Relaxed structures from a DFT study of Hf(NEt2)4 adsorbed on hydroxylated monoclinic HfO2(-111), with 2.3 terminal OH and 2.3 bridging OH per nm²

They can include metastable forms and reference structures, such as a clean host or a free molecule. Learned potentials proposed many of the starting structures, and made any amorphous part.

A slab (C16H56Hf49N4O104), relaxed in r2SCAN+rVV10 with the first 60 atoms held:
229
Lattice="14.5298 0 0 -5.9445 12.018 0 0 0 35" pbc="T T F"
H 2.377 3.76 5
H 9.642 3.76 5
H -0.596 9.769 5
H 6.669 9.769 5
O 3.038 3.335 5.553
O 10.303 3.335 5.553
O 0.065 9.344 5.553
O 7.33 9.344 5.553
H 4.508 4.306 5.786
H 11.773 4.306 5.786
H 1.536 10.315 5.786
H 8.801 10.315 5.786
O -1.937 4.688 6.192
O 5.328 4.688 6.192
O -4.909 10.697 6.192
O 2.356 10.697 6.192
O 6.383 1.025 6.715
O 13.647 1.025 6.715
O 3.41 7.034 6.715
O 10.675 7.034 6.715
O 0.897 4.344 6.889
O 8.162 4.344 6.889
O -2.075 10.353 6.889
O 5.19 10.353 6.889
O 2.512 0.836 7.306
O 9.777 0.836 7.306
Hf -0.877 3.189 7.261
Hf 6.388 3.189 7.261
O -0.461 6.845 7.306
O 6.804 6.845 7.306
Hf -3.849 9.198 7.261
Hf 3.416 9.198 7.261
Hf 4.537 0.309 7.466
Hf 11.802 0.309 7.466
O 4.497 2.43 7.526
O 11.762 2.43 7.526
Hf 2.509 2.982 7.482
Hf 9.774 2.982 7.482
Hf 1.565 6.318 7.466
Hf 8.83 6.318 7.466
O 1.525 8.439 7.526
O 8.79 8.439 7.526
Hf -0.463 8.991 7.482
Hf 6.802 8.991 7.482
Hf 0.645 0.096 7.785
Hf 7.91 0.096 7.785
Hf -2.327 6.104 7.785
Hf 4.938 6.104 7.785
O 3.116 4.888 8.185
O 10.381 4.888 8.185
O 0.143 10.897 8.185
O 7.408 10.897 8.185
O 0.657 2.218 8.376
O 7.922 2.218 8.376
O -2.315 8.227 8.376
O 4.95 8.227 8.376
O -1.284 4.466 8.727
O 5.981 4.466 8.727
O -4.257 10.475 8.727
O 3.008 10.475 8.727
O 4.594 0.517 9.433
O 11.86 0.516 9.435
O 1.618 6.523 9.433
O 8.887 6.521 9.432
O 2.806 2.789 9.784
O 10.073 2.788 9.789
O -0.165 8.797 9.784
O 7.1 8.8 9.788
O 0.33 0.155 9.938
O 7.594 0.155 9.939
O -2.643 6.163 9.938
O 4.618 6.163 9.936
Hf 2.765 4.935 10.294
Hf 10.031 4.933 10.297
Hf -0.207 10.945 10.294
Hf 7.056 10.947 10.299
Hf 0.923 2.099 10.545
Hf 8.188 2.101 10.546
Hf -2.049 8.108 10.545
Hf 5.213 8.11 10.545
O 0.881 4.226 10.617
O 8.145 4.228 10.611
O -2.091 10.238 10.606
O 5.172 10.239 10.613
O -1.083 2.587 10.68
O 6.181 2.585 10.679
O -4.054 8.596 10.684
O 3.206 8.596 10.674
Hf -4.095 10.727 10.748
Hf -1.126 4.714 10.751
Hf 6.136 4.713 10.75
Hf 3.165 10.724 10.752
Hf 4.298 1.88 10.986
Hf 11.567 1.877 10.992
Hf 1.326 7.888 10.984
Hf 8.593 7.883 10.98
O 6.722 6.659 11.345
O 2.437 0.656 11.352
O 9.699 0.653 11.357
O -0.535 6.658 11.352
O 4.254 4.028 11.502
O 11.522 4.028 11.508
O 1.281 10.038 11.503
O 8.553 10.039 11.505
O 5.443 0.288 11.848
O 2.472 6.297 11.848
O 12.714 0.289 11.857
O 9.736 6.288 11.85
O 1.049 2.327 12.579
O 8.314 2.341 12.577
O 5.328 8.344 12.573
O -1.902 8.35 12.571
O -0.853 4.592 12.921
O 6.4 4.588 12.921
O -3.82 10.615 12.913
O 3.426 10.596 12.922
O 3.944 1.929 13.088
O 11.213 1.932 13.088
O 0.973 7.937 13.083
O 8.228 7.932 13.064
Hf 2.122 0.706 13.512
Hf 9.38 0.708 13.507
Hf -0.848 6.717 13.506
Hf 6.404 6.72 13.497
O -0.412 10.392 13.749
Hf 5.502 0.499 13.812
Hf 12.767 0.493 13.829
Hf 4.551 3.83 13.807
Hf 11.819 3.828 13.807
O 2.56 4.377 13.75
O 9.831 4.378 13.778
Hf 2.53 6.505 13.811
Hf 9.797 6.509 13.817
Hf 1.576 9.838 13.801
Hf 8.844 9.826 13.773
O 6.847 10.389 13.751
Hf 0.672 3.629 14.035
Hf 7.936 3.633 14.044
O -2.707 5.969 13.988
O 4.547 5.969 14.002
Hf -2.301 9.646 14.032
O -5.678 11.964 14.007
O 1.577 11.979 14.003
Hf 4.958 9.639 14.051
O -4.069 8.481 14.34
O -1.098 2.472 14.404
O 6.157 2.47 14.409
O 3.177 8.477 14.413
O 7.944 5.799 14.547
O 0.685 5.796 14.576
O -2.287 11.807 14.582
O 4.965 11.809 14.553
O 1.733 2.126 15.111
O 8.999 2.122 15.102
O -1.247 8.136 15.105
O 6.023 8.126 15.082
H 6.868 8.531 15.447
H 2.557 2.51 15.509
H 9.823 2.503 15.504
H -0.42 8.525 15.501
O 11.301 3.434 15.743
O 4.023 3.481 15.745
O 8.271 9.336 15.659
O 1.025 9.46 15.731
H 11.977 2.959 16.236
H 1.69 8.994 16.245
H 4.697 3.047 16.275
H 8.886 8.898 16.274
H 7.735 11.557 16.304
H -3.186 7.103 16.402
H 9.729 6.333 16.539
H 12.209 0.486 16.702
H 7.365 4.167 16.688
H 5.172 10.398 16.65
H 7.493 6.631 16.802
H -3.248 9.32 16.834
C 13.204 0.186 17.048
H 5.87 6.058 17.094
C 10.667 6.562 17.065
H 13.816 1.082 17.171
H -4.503 10.512 17.155
H 11.129 5.604 17.308
C 6.88 6.097 17.538
H 4.757 8.089 17.515
H 3.312 9.107 17.632
C -3.917 9.713 17.622
C 7.406 4.669 17.663
C 5.153 10.205 17.747
H 8.439 4.639 18.015
C 4.327 8.961 18.009
N 9.698 8.664 18.057
H 4.635 11.086 18.164
H 6.79 4.072 18.338
C 10.35 7.375 18.319
N 6.491 10.132 18.273
H -2.393 11.075 18.324
C 7.139 11.433 18.368
C -3.064 10.316 18.734
N 6.858 6.865 18.772
H 8.155 11.293 18.778
H -3.256 7.519 18.896
Hf 7.791 8.673 18.881
H 9.692 6.775 18.968
H 12.558 0.05 19.102
H 4.26 8.759 19.081
H -2.448 9.562 19.227
H 5.2 5.722 19.349
H -3.697 10.786 19.489
C 5.997 6.32 19.815
H 5.484 7.143 20.329
H 7.244 4.641 20.437
H 10.098 8.72 20.848
C 6.727 5.496 20.872
N 8.049 9.023 20.866
H 6.018 9.405 21.031
H 7.471 6.122 21.368
H 6.029 5.13 21.629
C 9.327 9.011 21.567
H 7.225 11.539 21.597
C 6.9 9.401 21.681
H -4.931 10.026 21.897
C 7.015 10.771 22.344
H 9.184 7.042 22.468
H 6.701 8.639 22.451
C 9.393 8.071 22.766
H 6.082 11.027 22.849
H 7.812 10.796 23.089
H 10.39 8.101 23.21
H 8.679 8.35 23.543

A slab (C16H56Hf49N4O104), relaxed in r2SCAN+rVV10 with the first 60 atoms held:
229
Lattice="14.5298 0 0 -5.9445 12.018 0 0 0 35" pbc="T T F"
H 2.377 3.76 5
H 9.642 3.76 5
H -0.596 9.769 5
H 6.669 9.769 5
O 3.038 3.335 5.553
O 10.303 3.335 5.553
O 0.065 9.344 5.553
O 7.33 9.344 5.553
H 4.508 4.306 5.786
H 11.773 4.306 5.786
H 1.536 10.315 5.786
H 8.801 10.315 5.786
O -1.937 4.688 6.192
O 5.328 4.688 6.192
O -4.909 10.697 6.192
O 2.356 10.697 6.192
O 6.383 1.025 6.715
O 13.647 1.025 6.715
O 3.41 7.034 6.715
O 10.675 7.034 6.715
O 0.897 4.344 6.889
O 8.162 4.344 6.889
O -2.075 10.353 6.889
O 5.19 10.353 6.889
O 2.512 0.836 7.306
O 9.777 0.836 7.306
Hf -0.877 3.189 7.261
Hf 6.388 3.189 7.261
O -0.461 6.845 7.306
O 6.804 6.845 7.306
Hf -3.849 9.198 7.261
Hf 3.416 9.198 7.261
Hf 4.537 0.309 7.466
Hf 11.802 0.309 7.466
O 4.497 2.43 7.526
O 11.762 2.43 7.526
Hf 2.509 2.982 7.482
Hf 9.774 2.982 7.482
Hf 1.565 6.318 7.466
Hf 8.83 6.318 7.466
O 1.525 8.439 7.526
O 8.79 8.439 7.526
Hf -0.463 8.991 7.482
Hf 6.802 8.991 7.482
Hf 0.645 0.096 7.785
Hf 7.91 0.096 7.785
Hf -2.327 6.104 7.785
Hf 4.938 6.104 7.785
O 3.116 4.888 8.185
O 10.381 4.888 8.185
O 0.143 10.897 8.185
O 7.408 10.897 8.185
O 0.657 2.218 8.376
O 7.922 2.218 8.376
O -2.315 8.227 8.376
O 4.95 8.227 8.376
O -1.284 4.466 8.727
O 5.981 4.466 8.727
O -4.257 10.475 8.727
O 3.008 10.475 8.727
O 4.597 0.518 9.434
O 11.856 0.518 9.432
O 1.626 6.524 9.436
O 8.885 6.523 9.431
O 2.812 2.793 9.793
O 10.069 2.79 9.786
O -0.161 8.795 9.789
O 7.098 8.798 9.78
O 0.327 0.158 9.937
O 7.595 0.157 9.941
O -2.644 6.162 9.937
O 4.62 6.16 9.942
Hf 2.764 4.936 10.299
Hf 10.03 4.935 10.293
Hf -0.207 10.944 10.296
Hf 7.056 10.947 10.293
Hf -2.05 8.109 10.539
Hf 5.215 8.109 10.541
Hf 0.921 2.105 10.55
Hf 8.187 2.103 10.556
O 0.878 4.229 10.606
O 8.143 4.23 10.608
O -2.092 10.236 10.604
O 5.172 10.237 10.608
O -1.085 2.585 10.68
O 6.179 2.589 10.69
O -4.057 8.594 10.67
O 3.209 8.593 10.686
Hf -4.102 10.722 10.746
Hf -1.129 4.711 10.753
Hf 6.141 4.715 10.753
Hf 3.168 10.728 10.75
Hf 4.3 1.872 10.991
Hf 11.561 1.881 10.986
Hf 1.33 7.883 10.99
Hf 8.592 7.891 10.977
O 2.433 0.651 11.344
O 6.731 6.662 11.346
O 9.701 0.657 11.355
O -0.54 6.658 11.352
O 4.252 4.03 11.529
O 11.517 4.029 11.503
O 1.287 10.04 11.504
O 8.546 10.039 11.493
O 12.706 0.289 11.846
O 9.739 6.298 11.843
O 5.437 0.277 11.852
O 2.465 6.276 11.867
O 1.059 2.353 12.583
O 8.333 2.351 12.585
O -1.929 8.349 12.568
O 5.351 8.346 12.568
O -0.864 4.574 12.924
O 6.414 4.601 12.924
O -3.842 10.585 12.906
O 3.443 10.608 12.915
O 3.938 1.926 13.087
O 11.219 1.932 13.089
O 0.975 7.944 13.08
O 8.243 7.947 13.071
Hf 2.117 0.694 13.486
Hf 9.385 0.716 13.512
Hf -0.862 6.717 13.494
Hf 6.419 6.723 13.498
O 6.852 10.389 13.738
Hf 5.501 0.482 13.825
Hf 12.767 0.495 13.81
Hf 4.552 3.828 13.782
Hf 11.817 3.828 13.814
O 9.831 4.386 13.768
Hf 2.53 6.515 13.836
Hf 9.803 6.514 13.804
Hf 1.587 9.838 13.789
Hf 8.84 9.837 13.801
O -0.404 10.379 13.771
O 2.578 4.38 13.867
O -2.712 5.971 13.997
O 4.562 5.965 13.987
Hf -2.306 9.637 14.037
Hf 4.967 9.644 14.028
O -5.69 11.975 13.985
O 1.585 11.975 13.988
Hf 0.666 3.629 14.075
Hf 7.94 3.648 14.067
O 6.167 2.466 14.344
O -1.101 2.463 14.428
O -4.08 8.484 14.415
O 3.196 8.488 14.382
O 0.664 5.808 14.521
O 7.963 5.821 14.549
O -2.305 11.783 14.532
O 4.979 11.805 14.574
O 1.743 2.072 15.078
O 9.002 2.122 15.108
O -1.24 8.131 15.096
O 6.019 8.134 15.1
H 2.556 2.357 15.546
H 9.82 2.503 15.521
H -0.412 8.514 15.488
H 6.844 8.524 15.498
O 11.291 3.464 15.748
O 1.064 9.435 15.725
O 8.279 9.462 15.724
O 4.185 3.352 15.802
H 5.022 2.889 15.969
H 5.609 1.035 16.173
H 3.477 6.039 16.179
H 1.737 8.977 16.236
H 11.957 3.005 16.267
H 8.94 9.055 16.29
H 0.859 4.386 16.36
H 7.192 4.047 16.513
H 5.713 5.029 16.544
H 1.806 6.665 16.465
H 0.352 11.431 16.555
H 1.158 0.413 16.691
C 2.802 6.522 16.897
H -1.985 11.22 16.946
C 5.788 0.291 16.96
H 7.554 6.462 16.98
H 3.231 7.499 17.13
C 6.487 4.61 17.193
H -4.056 10.912 17.224
C 0.936 4.08 17.437
H 0.721 3.007 17.455
H 6.477 0.792 17.64
C -4.52 11.84 17.568
C -1.469 11.925 17.613
H -1.146 4.573 17.756
C 7.288 5.77 17.781
N 3.618 1.036 17.904
N 2.268 4.282 17.928
N 5.871 3.682 18.107
C 2.705 5.647 18.147
H -0.059 5.921 18.053
H -5.437 11.561 18.093
C -0.168 4.84 18.165
Hf 3.877 3.045 18.265
H 8.209 5.433 18.256
C 2.352 0.601 18.497
H 7.748 2.825 18.5
H 6.69 6.304 18.523
H -1.259 11.357 18.539
H 3.709 5.611 18.608
H 1.813 1.486 18.868
H 2.08 6.161 18.893
C 6.811 3.053 19.035
H -0.157 4.601 19.23
H 6.405 2.077 19.332
H -3.389 12.011 19.395
H 7.672 4.731 20.157
N 3.669 2.942 20.318
C 7.113 3.813 20.326
H 4.658 1.12 20.364
H 2.37 4.549 20.477
H 6.178 4.068 20.823
H 7.698 3.181 21
C 4.286 1.861 21.081
C 2.926 3.887 21.142
H 4.475 5.358 21.522
H 2.427 0.852 21.585
H 5.173 2.209 21.637
H 2.163 3.36 21.734
C 3.362 1.146 22.066
C 3.781 4.73 22.085
H 3.852 0.246 22.442
H 3.153 5.382 22.697
H 4.369 4.107 22.763
H 3.118 1.768 22.928

A slab (C16H56Hf49N4O104), relaxed in r2SCAN+rVV10 with the first 60 atoms held:
229
Lattice="14.5298 0 0 -5.9445 12.018 0 0 0 35" pbc="T T F"
H 2.377 3.76 5
H 9.642 3.76 5
H -0.596 9.769 5
H 6.669 9.769 5
O 3.038 3.335 5.553
O 10.303 3.335 5.553
O 0.065 9.344 5.553
O 7.33 9.344 5.553
H 4.508 4.306 5.786
H 11.773 4.306 5.786
H 1.536 10.315 5.786
H 8.801 10.315 5.786
O -1.937 4.688 6.192
O 5.328 4.688 6.192
O -4.909 10.697 6.192
O 2.356 10.697 6.192
O 6.383 1.025 6.715
O 13.647 1.025 6.715
O 3.41 7.034 6.715
O 10.675 7.034 6.715
O 0.897 4.344 6.889
O 8.162 4.344 6.889
O -2.075 10.353 6.889
O 5.19 10.353 6.889
O 2.512 0.836 7.306
O 9.777 0.836 7.306
Hf -0.877 3.189 7.261
Hf 6.388 3.189 7.261
O -0.461 6.845 7.306
O 6.804 6.845 7.306
Hf -3.849 9.198 7.261
Hf 3.416 9.198 7.261
Hf 4.537 0.309 7.466
Hf 11.802 0.309 7.466
O 4.497 2.43 7.526
O 11.762 2.43 7.526
Hf 2.509 2.982 7.482
Hf 9.774 2.982 7.482
Hf 1.565 6.318 7.466
Hf 8.83 6.318 7.466
O 1.525 8.439 7.526
O 8.79 8.439 7.526
Hf -0.463 8.991 7.482
Hf 6.802 8.991 7.482
Hf 0.645 0.096 7.785
Hf 7.91 0.096 7.785
Hf -2.327 6.104 7.785
Hf 4.938 6.104 7.785
O 3.116 4.888 8.185
O 10.381 4.888 8.185
O 0.143 10.897 8.185
O 7.408 10.897 8.185
O 0.657 2.218 8.376
O 7.922 2.218 8.376
O -2.315 8.227 8.376
O 4.95 8.227 8.376
O -1.284 4.466 8.727
O 5.981 4.466 8.727
O -4.257 10.475 8.727
O 3.008 10.475 8.727
O 4.595 0.519 9.435
O 11.86 0.516 9.431
O 1.627 6.534 9.435
O 8.89 6.527 9.432
O 2.809 2.787 9.791
O 10.073 2.788 9.783
O -0.169 8.793 9.786
O 7.102 8.797 9.78
O 0.33 0.155 9.936
O 7.592 0.156 9.94
O -2.64 6.165 9.937
O 4.623 6.163 9.941
Hf 2.765 4.939 10.296
Hf 10.029 4.935 10.292
Hf -0.204 10.943 10.302
Hf 7.054 10.941 10.292
Hf 0.925 2.098 10.54
Hf 8.188 2.097 10.541
Hf -2.05 8.114 10.543
Hf 5.219 8.111 10.546
O 0.881 4.228 10.61
O 8.146 4.228 10.605
O -2.095 10.237 10.612
O 5.172 10.237 10.609
O -1.084 2.587 10.674
O 6.183 2.584 10.688
Hf -1.127 4.711 10.74
Hf 6.139 4.715 10.749
O -4.057 8.595 10.677
O 3.217 8.59 10.69
Hf -4.103 10.72 10.749
Hf 3.158 10.716 10.762
Hf 4.304 1.871 10.995
Hf 11.563 1.88 10.979
Hf 1.329 7.903 11.001
Hf 8.591 7.89 10.984
O 9.704 0.648 11.349
O -0.532 6.659 11.345
O 6.737 6.66 11.347
O 2.431 0.646 11.359
O 4.257 4.029 11.508
O 11.522 4.033 11.498
O 1.284 10.03 11.487
O 8.544 10.037 11.502
O 12.713 0.287 11.842
O 9.745 6.297 11.847
O 5.431 0.273 11.864
O 2.458 6.296 11.852
O 1.04 2.333 12.571
O 8.334 2.341 12.567
O -1.91 8.347 12.577
O 5.391 8.362 12.57
O -0.865 4.597 12.911
O 6.418 4.6 12.912
O -3.841 10.576 12.922
O 3.439 10.606 12.942
O 3.943 1.928 13.096
O 11.219 1.938 13.074
O 0.95 7.936 13.124
O 8.252 7.937 13.088
Hf 2.115 0.704 13.501
Hf 9.389 0.702 13.497
Hf -0.84 6.702 13.464
Hf 6.421 6.717 13.503
Hf 5.505 0.487 13.841
Hf 12.775 0.501 13.801
Hf 4.561 3.828 13.798
Hf 11.816 3.826 13.803
O 2.562 4.371 13.759
O 9.834 4.38 13.75
Hf 2.54 6.497 13.813
Hf 9.795 6.501 13.808
Hf 8.842 9.833 13.819
O -0.415 10.362 13.793
O 6.862 10.392 13.768
Hf 1.581 9.821 13.919
Hf 0.673 3.625 14.031
Hf 7.939 3.63 14.025
O -2.704 5.965 14.04
O 4.561 5.963 13.98
Hf 4.968 9.638 14.043
Hf -2.302 9.659 14.041
O -5.681 11.978 14.003
O 1.58 11.983 13.967
O 3.237 8.428 14.308
O -1.104 2.478 14.414
O 6.168 2.488 14.375
O -4.075 8.463 14.438
O -2.318 11.792 14.538
O 4.994 11.831 14.548
O 0.662 5.778 14.571
O 7.957 5.793 14.572
O 1.737 2.129 15.104
O 8.987 2.123 15.104
O -1.332 8.073 15.139
O 6.037 8.112 15.097
H 2.563 2.518 15.493
H 9.811 2.502 15.506
H 6.848 8.498 15.515
H -1.989 7.584 15.649
O 4.024 3.497 15.742
O 11.285 3.464 15.741
O 8.314 9.485 15.755
O 1.313 9.597 15.825
H 5.098 0.891 16.136
H 6.754 0.188 16.235
H 11.954 2.997 16.249
H 4.685 3.08 16.302
H 0.612 7.358 16.284
H 8.989 9.054 16.286
H 2.617 6.113 16.416
H 2.975 11.155 16.382
H -1.335 5.698 16.462
H 2.843 7.883 16.501
H -3.027 9.864 16.663
H 5.451 10.721 16.676
C 5.846 0.415 16.81
C 2.455 7.019 17.038
H 4.467 9.267 17.029
H 3.441 0.184 17.184
N 0.999 7.228 17.22
H 6.629 2.367 17.339
H 0.868 5.128 17.259
C 4.696 10.291 17.343
N -0.673 11.213 17.331
C 3.431 11.145 17.373
C -1.111 5.917 17.507
H 9.645 0.173 17.585
C 0.386 5.989 17.746
Hf 0.728 9.718 17.741
C -2.889 10.169 17.71
C 6.21 1.488 17.839
H -1.607 6.851 17.78
C -2.034 11.421 17.801
H -1.555 5.12 18.105
H 4.276 6.772 18.13
H -3.884 10.342 18.127
H -2.424 9.336 18.244
C 3.205 6.813 18.338
H 5.16 10.222 18.329
H 5.337 1.795 18.419
N 2.445 10.677 18.351
H 6.967 1.1 18.523
H 0.619 5.913 18.808
H 2.927 5.883 18.834
H -2.067 11.794 18.836
H 3.021 7.646 19.017
H -0.683 7.095 19.558
N -0.113 9.088 19.57
H 3.69 11.751 19.646
C 2.854 11.045 19.713
H -0.027 11.162 19.813
H 4.137 9.359 20.197
H 2.05 11.595 20.215
C -0.558 7.899 20.273
C -0.219 10.275 20.432
H -2.403 10.324 20.472
C 3.267 9.88 20.603
H -1.558 8.056 20.702
H 2.453 9.161 20.69
H 1.354 7.152 20.975
C -1.559 10.475 21.145
H 0.568 10.277 21.202
C 0.376 7.419 21.382
H -1.615 11.493 21.538
H 3.518 10.235 21.606
H -0.04 6.538 21.878
H -1.675 9.794 21.99
H 0.531 8.185 22.145

A slab (H16Hf48O104), relaxed in r2SCAN+rVV10 with the first 60 atoms held:
168
Lattice="14.5298 0 0 -5.9445 12.018 0 0 0 28" pbc="T T F"
H 2.377 3.76 5
H 9.642 3.76 5
H -0.596 9.769 5
H 6.669 9.769 5
O 3.038 3.335 5.553
O 10.303 3.335 5.553
O 0.065 9.344 5.553
O 7.33 9.344 5.553
H 4.508 4.306 5.786
H 11.773 4.306 5.786
H 1.536 10.315 5.786
H 8.801 10.315 5.786
O -1.937 4.688 6.192
O 5.328 4.688 6.192
O -4.909 10.697 6.192
O 2.356 10.697 6.192
O 6.383 1.025 6.715
O 13.647 1.025 6.715
O 3.41 7.034 6.715
O 10.675 7.034 6.715
O 0.897 4.344 6.889
O 8.162 4.344 6.889
O -2.075 10.353 6.889
O 5.19 10.353 6.889
O 2.512 0.836 7.306
O 9.777 0.836 7.306
Hf -0.877 3.189 7.261
Hf 6.388 3.189 7.261
O -0.461 6.845 7.306
O 6.804 6.845 7.306
Hf -3.849 9.198 7.261
Hf 3.416 9.198 7.261
Hf 4.537 0.309 7.466
Hf 11.802 0.309 7.466
O 4.497 2.43 7.526
O 11.762 2.43 7.526
Hf 2.509 2.982 7.482
Hf 9.774 2.982 7.482
Hf 1.565 6.318 7.466
Hf 8.83 6.318 7.466
O 1.525 8.439 7.526
O 8.79 8.439 7.526
Hf -0.463 8.991 7.482
Hf 6.802 8.991 7.482
Hf 0.645 0.096 7.785
Hf 7.91 0.096 7.785
Hf -2.327 6.104 7.785
Hf 4.938 6.104 7.785
O 3.116 4.888 8.185
O 10.381 4.888 8.185
O 0.143 10.897 8.185
O 7.408 10.897 8.185
O 0.657 2.218 8.376
O 7.922 2.218 8.376
O -2.315 8.227 8.376
O 4.95 8.227 8.376
O -1.284 4.466 8.727
O 5.981 4.466 8.727
O -4.257 10.475 8.727
O 3.008 10.475 8.727
O 4.592 0.515 9.433
O 11.857 0.515 9.433
O 1.619 6.524 9.433
O 8.884 6.524 9.433
O 2.806 2.788 9.786
O 10.07 2.788 9.786
O -0.166 8.797 9.786
O 7.098 8.797 9.786
O 0.329 0.155 9.937
O 7.594 0.155 9.937
O -2.643 6.163 9.937
O 4.622 6.163 9.937
Hf 2.764 4.935 10.296
Hf 10.03 4.935 10.295
Hf -0.208 10.944 10.295
Hf 7.057 10.944 10.296
Hf 0.921 2.099 10.545
Hf 8.186 2.099 10.545
Hf -2.051 8.108 10.545
Hf 5.214 8.108 10.545
O 0.881 4.227 10.617
O 8.146 4.227 10.617
O -2.091 10.236 10.616
O 5.174 10.236 10.616
O -1.084 2.587 10.678
O 6.181 2.587 10.678
O -4.057 8.596 10.678
O 3.208 8.596 10.678
Hf -1.127 4.715 10.751
Hf 6.138 4.715 10.751
Hf -4.099 10.724 10.751
Hf 3.166 10.724 10.751
Hf 4.298 1.879 10.985
Hf 11.563 1.88 10.985
Hf 1.326 7.888 10.985
Hf 8.591 7.888 10.985
O 2.435 0.651 11.355
O 9.7 0.651 11.355
O -0.537 6.66 11.355
O 6.728 6.66 11.355
O 4.257 4.029 11.502
O 11.522 4.029 11.501
O 1.285 10.038 11.502
O 8.55 10.039 11.502
O 5.446 0.29 11.846
O 12.711 0.29 11.847
O 2.474 6.299 11.846
O 9.739 6.299 11.846
O 1.044 2.329 12.576
O 8.309 2.329 12.576
O -1.928 8.338 12.576
O 5.337 8.338 12.576
O -0.861 4.593 12.923
O 6.404 4.593 12.923
O -3.833 10.602 12.923
O 3.432 10.602 12.923
O 3.943 1.928 13.084
O 11.208 1.929 13.084
O 0.971 7.937 13.084
O 8.236 7.937 13.083
Hf 2.119 0.707 13.512
Hf 9.384 0.707 13.512
Hf -0.853 6.716 13.512
Hf 6.412 6.716 13.512
O 2.558 4.378 13.74
O 9.823 4.378 13.74
O -0.414 10.387 13.74
O 6.851 10.387 13.74
Hf 5.501 0.496 13.81
Hf 12.766 0.496 13.81
Hf 4.549 3.829 13.805
Hf 11.814 3.829 13.806
Hf 2.529 6.505 13.81
Hf 9.794 6.505 13.81
Hf 1.577 9.838 13.805
Hf 8.842 9.838 13.805
Hf 0.67 3.628 14.036
Hf 7.935 3.628 14.036
O -2.715 5.97 14.001
O 4.55 5.97 14.001
Hf -2.302 9.637 14.036
Hf 4.963 9.637 14.036
O -5.688 11.979 14.001
O 1.577 11.979 14.001
O -1.11 2.471 14.404
O 6.155 2.471 14.404
O -4.082 8.48 14.404
O 3.183 8.48 14.404
O 0.685 5.793 14.572
O 7.95 5.794 14.572
O -2.287 11.803 14.572
O 4.978 11.803 14.572
O 1.734 2.128 15.099
O 8.998 2.128 15.099
O -1.238 8.137 15.099
O 6.027 8.138 15.099
H 2.557 2.514 15.502
H 9.821 2.515 15.502
H -0.415 8.523 15.502
H 6.85 8.524 15.502
O 4.003 3.466 15.73
O 11.267 3.467 15.73
O 1.03 9.475 15.73
O 8.295 9.474 15.73
H 4.659 3.037 16.285
H 11.922 3.039 16.287
H 1.687 9.046 16.285
H 8.952 9.045 16.284

The free adsorbate (C16H40HfN4), relaxed in r2SCAN+rVV10:
61
C16H40HfN4
Hf 0.212 -0.015 -0.238
C -1.705 -3.221 0.816
C -1.592 -2.599 -0.576
N -1.483 -1.146 -0.548
C -2.782 -0.484 -0.462
C -3.558 -0.469 -1.777
H -0.816 -2.989 1.407
H -2.57 -2.828 1.354
H -1.81 -4.307 0.757
H -0.72 -3.021 -1.085
H -2.456 -2.907 -1.181
H -3.403 -0.949 0.32
H -2.627 0.553 -0.138
H -2.982 0.037 -2.554
H -3.774 -1.48 -2.126
H -4.512 0.051 -1.66
C -0.256 1.137 3.768
C -0.461 0.076 2.69
N 0.648 -0.041 1.749
C 1.94 -0.327 2.354
C 1.991 -1.637 3.138
H -1.173 1.275 4.345
H 0.02 2.094 3.321
H 0.532 0.852 4.466
H -0.682 -0.888 3.173
H -1.363 0.325 2.116
H 2.252 0.495 3.014
H 2.68 -0.364 1.549
H 1.692 -2.476 2.505
H 1.328 -1.617 4.005
H 3.003 -1.825 3.501
C 1.929 -3.106 -1.998
C 1.984 -2.167 -0.796
N 1.889 -0.751 -1.12
C 3.041 -0.245 -1.834
C 3.041 1.269 -1.923
H 1.039 -2.904 -2.598
H 2.803 -2.976 -2.636
H 1.903 -4.149 -1.675
H 2.905 -2.361 -0.221
H 1.16 -2.427 -0.108
H 3.096 -0.664 -2.85
H 3.958 -0.581 -1.32
H 3.016 1.719 -0.928
H 3.936 1.622 -2.438
H 2.169 1.627 -2.471
C -1.95 2.84 -2.252
C -0.617 2.111 -2.092
N -0.145 1.928 -0.728
C 0.145 3.149 0.006
C -1.009 3.659 0.869
H -2.73 2.375 -1.649
H -2.267 2.824 -3.298
H -1.862 3.885 -1.951
H -0.708 1.115 -2.557
H 0.141 2.646 -2.689
H 0.458 3.936 -0.697
H 1.003 2.967 0.663
H -1.877 3.934 0.27
H -0.703 4.534 1.448
H -1.321 2.882 1.57
